Relaxed crystal structures

AgSbSe2F6 (C2/c), relaxed in r2SCAN:
{"group": "C2/c", "cell": {"a": 21.85, "b": 10.663, "c": 10.721, "beta": 118.8}, "sites": [["Ag", "4e", 0, 0.0259, 0.25], ["Ag", "8f", 0.1686, 0.4756, 0.6555], ["Sb", "4c", 0.25, 0.25, 0], ["Sb", "4d", 0.25, 0.25, 0.5], ["Sb", "4e", 0, 0.4748, 0.25], ["Se", "8f", 0.0461, 0.1728, 0.6067], ["Se", "8f", 0.0673, 0.1617, 0.0872], ["Se", "8f", 0.1044, 0.0285, 0.5331], ["F", "4e", 0, 0.2972, 0.25], ["F", "4e", 0, 0.6523, 0.25], ["F", "8f", 0.0519, 0.4763, 0.4518], ["F", "8f", 0.0846, 0.4738, 0.2406], ["F", "8f", 0.1654, 0.2874, 0.5025], ["F", "8f", 0.1694, 0.1515, 0.8953], ["F", "8f", 0.1932, 0.3804, 0.0102], ["F", "8f", 0.2055, 0.1182, 0.3691], ["F", "8f", 0.2251, 0.3645, 0.347], ["F", "8f", 0.2397, 0.3201, 0.8277]]}

AgSbI2F6 (P2/m), relaxed in r2SCAN:
{"group": "P2/m", "cell": {"a": 6.797, "b": 6.216, "c": 5.689, "beta": 107.76}, "sites": [["Ag", "1a", 0, 0, 0], ["Sb", "1f", 0, 0.5, 0.5], ["I", "2m", 0.4388, 0, 0.2298], ["F", "2n", 0.2611, 0.5, 0.4519], ["F", "4o", 0.0896, 0.2814, 0.7452]]}

AgPI2F6 (P2/m), relaxed in r2SCAN:
{"group": "P2/m", "cell": {"a": 6.792, "b": 5.485, "c": 5.753, "beta": 106.46}, "sites": [["Ag", "1a", 0, 0, 0], ["P", "1f", 0, 0.5, 0.5], ["I", "2m", 0.4327, 0, 0.2061], ["F", "2n", 0.2082, 0.5, 0.4217], ["F", "4o", 0.0941, 0.2902, 0.7005]]}

KAg(IO3)2 (P-1), relaxed in r2SCAN:
{"group": "P-1", "cell": {"a": 6.339, "b": 5.965, "c": 6.81, "alpha": 74.77, "beta": 113.15, "gamma": 117.78}, "sites": [["Ag", "1a", 0, 0, 0], ["K", "1f", 0.5, 0, 0.5], ["I", "2i", 0.3425, 0.6571, 0.042], ["O", "2i", 0.3723, 0.3591, 0.1748], ["O", "2i", 0.6454, 0.8844, 0.189], ["O", "2i", 0.1522, 0.6719, 0.1781]]}

AgAsI2F6 (P2/m), relaxed in r2SCAN:
{"group": "P2/m", "cell": {"a": 6.758, "b": 5.797, "c": 5.749, "beta": 106.25}, "sites": [["Ag", "1a", 0, 0, 0], ["As", "1f", 0, 0.5, 0.5], ["I", "2m", 0.4347, 0, 0.2098], ["F", "2n", 0.2326, 0.5, 0.4315], ["F", "4o", 0.0923, 0.2859, 0.7185]]}

AgAsI2F6 (P2/m), relaxed in PBEsol:
{"group": "P2/m", "cell": {"a": 6.619, "b": 6.009, "c": 5.668, "beta": 110.01}, "sites": [["Ag", "1a", 0, 0, 0], ["As", "1f", 0, 0.5, 0.5], ["I", "2m", 0.4388, 0, 0.2252], ["F", "2n", 0.2456, 0.5, 0.4527], ["F", "4o", 0.0955, 0.2916, 0.7315]]}

K2AgIO6 (Cmmm), relaxed in r2SCAN:
{"group": "Cmmm", "cell": {"a": 6.017, "b": 8.746, "c": 5.503}, "sites": [["K", "4i", 0, 0.2734, 0], ["Ag", "2c", 0.5, 0, 0.5], ["I", "2d", 0, 0, 0.5], ["O", "4j", 0, 0.2069, 0.5], ["O", "8o", 0.2419, 0, 0.2604]]}

AgSbN2F6 (P-1), relaxed in r2SCAN:
{"group": "P-1", "cell": {"a": 5.613, "b": 5.209, "c": 5.924, "alpha": 68.43, "beta": 98.86, "gamma": 95.81}, "sites": [["Ag", "1a", 0, 0, 0], ["Sb", "1e", 0.5, 0.5, 0], ["N", "2i", -0.0076, 0.0072, 0.4049], ["F", "2i", 0.5424, 0.878, 0.8045], ["F", "2i", 0.2465, 0.5847, 0.1368], ["F", "2i", 0.7336, 0.5613, 0.2446]]}

AgInSn2S6 (C2/m), relaxed in r2SCAN:
{"group": "C2/m", "cell": {"a": 6.464, "b": 11.136, "c": 6.746, "beta": 106.23}, "sites": [["Ag", "2a", 0, 0, 0], ["In", "2d", 0, 0.5, 0.5], ["Sn", "4h", 0, 0.1663, 0.5], ["S", "4i", 0.2181, 0, 0.732], ["S", "8j", 0.2372, 0.3325, 0.7231]]}

AgScSn2S6 (C2/m), relaxed in r2SCAN:
{"group": "C2/m", "cell": {"a": 6.623, "b": 11.183, "c": 6.543, "beta": 112.19}, "sites": [["Ag", "2a", 0, 0, 0], ["Sn", "4g", 0, 0.3366, 0], ["Sc", "2d", 0, 0.5, 0.5], ["S", "4i", 0.7315, 0, 0.2592], ["S", "8j", 0.2779, 0.172, 0.2353]]}

AgInSn2S6 (I41/amd), relaxed in r2SCAN:
{"group": "I4_1/amd", "origin": 2, "cell": {"a": 7.609, "c": 31.961}, "sites": [["Ag", "8e", 0, 0.25, 0.2078], ["In", "8c", 0, 0, 0], ["Sn", "16h", 0, 0.9874, 0.3334], ["S", "16h", 0, 0.9851, 0.2539], ["S", "16h", 0, 0.0132, 0.0839], ["S", "16h", 0, 0.0223, 0.414]]}

AgInSn2S6 (C2/c), relaxed in r2SCAN:
{"group": "C2/c", "cell": {"a": 10.756, "b": 10.739, "c": 16.946, "beta": 108}, "sites": [["Ag", "8f", 0.3276, 0.1195, 0.4135], ["Sn", "4a", 0, 0, 0], ["Sn", "4c", 0.25, 0.25, 0], ["In", "8f", 0.3282, 0.9952, 0.6703], ["Sn", "8f", 0.5838, 0.2525, 0.6661], ["S", "8f", 0.242, 0.9899, 0.5063], ["S", "8f", 0.5079, 0.2569, 0.5033], ["S", "8f", 0.0784, 0.009, 0.1593], ["S", "8f", 0.3191, 0.2496, 0.1595], ["S", "8f", 0.4273, 0.0137, 0.8305], ["S", "8f", 0.6541, 0.2432, 0.826]]}
